Relaxed structures: P-3m1 Ti2O(10-10) on Pm-3m BaSnO3(100)

6 cells of Ti2O(10-10) on 5 of BaSnO3(100), with [1-210] along [011]; the film is strained by +0.9% and −1.1% in the plane and +0.3% along its normal. The learned potential PET-MAD placed the film on the substrate, for up to three pairs of terminations. DFT then relaxed up to 6 Å on each side of the interface, with the rest of the substrate held and the rest of the film rigid, and the same atoms of each slab alone.

The interface (25 Ba, 105 O, 25 Sn and 60 Ti atoms), relaxed in r2SCAN+rVV10:
215
Lattice="4.1233 4.1233 0 -12.3698 8.2465 0 0 0 46.08" pbc="T T F"
O -2.065 2.06 6.83
O 2.059 2.06 6.83
O -6.188 6.183 6.83
O -2.065 6.183 6.83
O -6.188 10.307 6.83
Ba -4.122 4.122 6.954
Ba 0.001 4.122 6.954
Ba -12.368 8.245 6.954
Ba -8.245 8.245 6.954
Ba -4.122 8.245 6.954
Sn -2.063 2.059 8.869
O 0 2.06 8.89
Sn 2.061 2.059 8.869
O -2.061 4.122 8.89
O 2.062 4.122 8.89
O -8.246 6.183 8.89
Sn -6.186 6.183 8.869
O -4.123 6.183 8.89
Sn -2.063 6.183 8.869
O 0 6.183 8.89
O -10.308 8.245 8.89
O -6.184 8.245 8.89
O -2.061 8.245 8.89
O -8.247 10.306 8.89
Sn -6.186 10.306 8.869
O -2.063 2.062 10.94
O 2.061 2.062 10.94
O -6.186 6.185 10.94
O -2.063 6.185 10.94
O -6.186 10.309 10.94
Ba -4.126 4.12 10.968
Ba -0.003 4.12 10.968
Ba 4.121 4.12 10.968
Ba -8.249 8.244 10.968
Ba -4.126 8.244 10.968
Sn -2.062 2.062 13.003
O 0 2.062 13.003
Sn 2.062 2.062 13.003
O -6.185 4.123 13.003
O -2.062 4.123 13.003
O 2.062 4.123 13.003
O -8.247 6.185 13.003
Sn -6.185 6.185 13.003
O -4.123 6.185 13.003
Sn -2.062 6.185 13.003
O 0 6.185 13.003
O -10.308 8.246 13.003
O -6.185 8.246 13.003
O -8.246 10.308 13.003
Sn -6.185 10.308 13.003
Ba 0 0 15.064
O -2.062 2.062 15.064
O 2.062 2.062 15.064
Ba -4.123 4.123 15.064
Ba 0 4.123 15.064
O -6.185 6.185 15.064
O -2.062 6.185 15.064
Ba -8.246 8.246 15.064
Ba -4.123 8.246 15.064
O -6.185 10.308 15.064
Sn -2.062 2.062 17.126
O 0 2.062 17.126
Sn 2.062 2.062 17.126
O -6.185 4.123 17.126
O -2.062 4.123 17.126
O 2.062 4.123 17.126
O -8.247 6.185 17.126
Sn -6.185 6.185 17.126
O -4.123 6.185 17.126
Sn -2.062 6.185 17.126
O 0 6.185 17.126
O -10.308 8.246 17.126
O -6.185 8.246 17.126
O -8.246 10.308 17.126
Sn -6.185 10.308 17.126
Ba 0 0 19.188
O -2.062 2.062 19.188
O 2.062 2.062 19.188
Ba -4.123 4.123 19.188
Ba 0 4.123 19.188
O -6.185 6.185 19.188
O -2.062 6.185 19.188
Ba -8.246 8.246 19.188
Ba -4.123 8.246 19.188
O -6.185 10.308 19.188
O -8.243 10.321 21.096
Sn 2.071 2.09 21.233
O 2.041 4.143 21.219
Sn -2.072 6.181 21.225
O -10.322 8.276 21.18
Sn -2.074 2.063 21.259
O -0.006 2.093 21.297
O -2.07 4.144 21.329
O -4.093 6.136 21.262
O -8.232 6.17 21.266
Sn -6.175 6.162 21.292
O -0.042 6.211 21.258
O -6.158 8.221 21.275
O -2.055 8.203 21.26
Sn -6.176 10.301 21.26
Ba -12.247 8.179 23.17
Ba -8.305 8.343 23.182
O -2.271 2.046 23.294
Ba -0.102 4.222 23.263
O -6.01 5.967 23.333
Ba -4.055 8.155 23.282
O -10.029 10.373 23.3
O -6.389 10.477 23.275
Ba -4.135 4.09 23.53
O -2.092 6.134 23.723
O 0.113 2.137 24.634
O -8.343 6.249 24.68
O -6.195 8.286 24.709
Sn -1.73 1.635 25.259
Sn -6.497 6.436 25.34
Sn 1.96 2.182 25.368
O -10.418 8.252 25.517
Sn -6.016 10.107 25.492
O -2.012 3.808 25.622
O -2.317 8.354 25.641
O -8.201 10.202 25.558
O 0.074 5.874 25.676
O -4.346 6.217 25.664
Sn -2.088 6.128 25.8
O 1.695 4.101 27.343
Ti -1.798 3.555 27.439
Ti -4.694 6.618 27.447
Ti -10.496 8.173 27.367
Ti -2.758 8.628 27.428
Ti -8.275 10.178 27.413
Ti 0.408 5.505 27.494
Ti -7.679 7.457 28.319
Ti -0.939 0.683 28.361
Ti 1.111 2.697 28.428
Ti -5.649 9.543 28.374
Ti -4.329 4.051 28.554
Ti -2.255 6.113 28.621
O -7.829 5.55 29.154
O -5.791 7.598 29.155
O -11.32 8.996 29.196
O -9.244 11.034 29.177
O -0.324 6.246 29.327
O -2.395 4.18 29.352
Ti -5.902 5.655 30.02
Ti -3.854 7.737 30.04
Ti -9.337 9.072 29.979
Ti -7.273 11.152 29.986
Ti -2.453 2.203 30.066
Ti -0.421 4.251 30.095
Ti 0.165 1.626 30.947
Ti 2.221 3.694 30.926
Ti -8.768 6.459 30.92
Ti -6.711 8.52 30.918
Ti -3.295 5.091 31.036
Ti -1.227 7.142 31.033
O -3.363 3.102 31.805
O -1.304 5.165 31.813
O -6.815 6.567 31.752
O -4.756 8.627 31.765
O -10.235 9.978 31.751
O -8.18 12.036 31.752
Ti -1.407 3.208 32.64
Ti -6.916 4.613 32.617
Ti 0.662 5.272 32.637
Ti -4.86 6.673 32.618
Ti -10.344 8.031 32.593
Ti -8.284 10.092 32.589
Ti -0.868 0.599 33.49
Ti 1.194 2.66 33.49
Ti -4.304 4.035 33.49
Ti -2.242 6.096 33.49
Ti -7.74 7.471 33.49
Ti -5.678 9.533 33.49
O -2.34 4.159 34.338
O -7.837 5.533 34.338
O -0.278 6.221 34.338
O -5.776 7.595 34.338
O -11.274 8.97 34.338
O -9.212 11.031 34.338
Ti -2.442 2.208 35.182
Ti -0.38 4.27 35.182
Ti -5.878 5.644 35.182
Ti -3.816 7.706 35.182
Ti -9.314 9.081 35.182
Ti -7.253 11.142 35.182
Ti 0.176 1.637 36.009
Ti 2.238 3.698 36.009
Ti -3.26 5.073 36.009
Ti -8.757 6.447 36.009
Ti -1.198 7.135 36.009
Ti -6.696 8.509 36.009
O -3.343 3.106 36.87
O -1.281 5.168 36.87
O -6.779 6.542 36.87
O -4.717 8.604 36.87
O -10.215 9.978 36.87
O -8.153 12.04 36.87
Ti -1.364 3.197 37.822
Ti 0.698 5.259 37.822
Ti -4.8 6.633 37.822
Ti -10.298 8.008 37.822
Ti -2.738 8.695 37.822
Ti -8.236 10.069 37.822
Ti -0.72 0.485 38.545
Ti 1.341 2.546 38.545
Ti -4.156 3.921 38.545
Ti -2.095 5.983 38.545
Ti -7.593 7.357 38.545
Ti -5.531 9.419 38.545
O -2.369 4.196 39.207
O -7.866 5.57 39.207
O -0.307 6.257 39.207
O -5.805 7.632 39.207
O -11.302 9.006 39.207
O -9.241 11.068 39.207

The strained slab of P-3m1 Ti2O(10-10) alone (30 O and 60 Ti atoms), relaxed in r2SCAN+rVV10:
90
Lattice="4.1233 4.1233 0 -12.3698 8.2465 0 0 0 25.6" pbc="T T F"
Ti -1.506 3.302 6.962
Ti -7.003 4.677 6.962
Ti 0.557 5.365 6.962
Ti -4.942 6.739 6.962
Ti -10.439 8.113 6.962
Ti -8.377 10.175 6.962
Ti -0.887 0.624 7.811
Ti 1.174 2.686 7.811
Ti -4.323 4.06 7.81
Ti -2.262 6.122 7.811
Ti -7.76 7.496 7.811
Ti -5.698 9.558 7.811
O -2.362 4.16 8.627
O -7.86 5.535 8.627
O -0.301 6.222 8.627
O -5.798 7.596 8.627
O -11.296 8.971 8.627
O -9.234 11.032 8.627
Ti -2.457 2.193 9.463
Ti -0.395 4.255 9.463
Ti -5.893 5.629 9.463
Ti -3.831 7.691 9.463
Ti -9.329 9.066 9.463
Ti -7.267 11.127 9.463
Ti 0.172 1.624 10.359
Ti 2.234 3.686 10.359
Ti -3.264 5.06 10.359
Ti -8.762 6.434 10.359
Ti -1.202 7.122 10.359
Ti -6.7 8.496 10.359
O -3.365 3.102 11.176
O -1.304 5.164 11.176
O -6.801 6.538 11.175
O -4.74 8.6 11.175
O -10.237 9.974 11.176
O -8.176 12.036 11.175
Ti -1.403 3.207 12.018
Ti 0.659 5.269 12.018
Ti -4.839 6.643 12.018
Ti -10.337 8.017 12.018
Ti -2.777 8.705 12.018
Ti -8.275 10.079 12.018
Ti -0.862 0.587 12.886
Ti 1.2 2.649 12.886
Ti -4.298 4.023 12.886
Ti -2.236 6.085 12.886
Ti -7.734 7.459 12.886
Ti -5.672 9.521 12.886
O -2.334 4.147 13.734
O -7.831 5.522 13.734
O -0.272 6.209 13.734
O -5.77 7.584 13.734
O -11.267 8.958 13.734
O -9.206 11.02 13.734
Ti -2.436 2.197 14.578
Ti -0.374 4.259 14.578
Ti -5.872 5.633 14.578
Ti -3.81 7.695 14.578
Ti -9.308 9.069 14.578
Ti -7.246 11.131 14.578
Ti 0.183 1.625 15.405
Ti 2.244 3.687 15.405
Ti -3.253 5.061 15.405
Ti -8.751 6.436 15.405
Ti -1.192 7.123 15.405
Ti -6.69 8.497 15.405
O -3.337 3.094 16.266
O -1.275 5.156 16.266
O -6.773 6.53 16.266
O -4.711 8.592 16.266
O -10.209 9.966 16.266
O -8.147 12.028 16.266
Ti -1.358 3.186 17.218
Ti 0.704 5.247 17.218
Ti -4.794 6.622 17.218
Ti -10.292 7.996 17.218
Ti -2.732 8.683 17.218
Ti -8.23 10.058 17.218
Ti 1.347 2.535 17.941
Ti -4.15 3.909 17.941
Ti 3.409 4.596 17.941
Ti -2.089 5.971 17.941
Ti -7.586 7.345 17.941
Ti -5.525 9.407 17.941
O -2.362 4.184 18.602
O -7.86 5.558 18.602
O -0.301 6.246 18.602
O -5.798 7.62 18.602
O -11.296 8.995 18.602
O -9.234 11.056 18.602
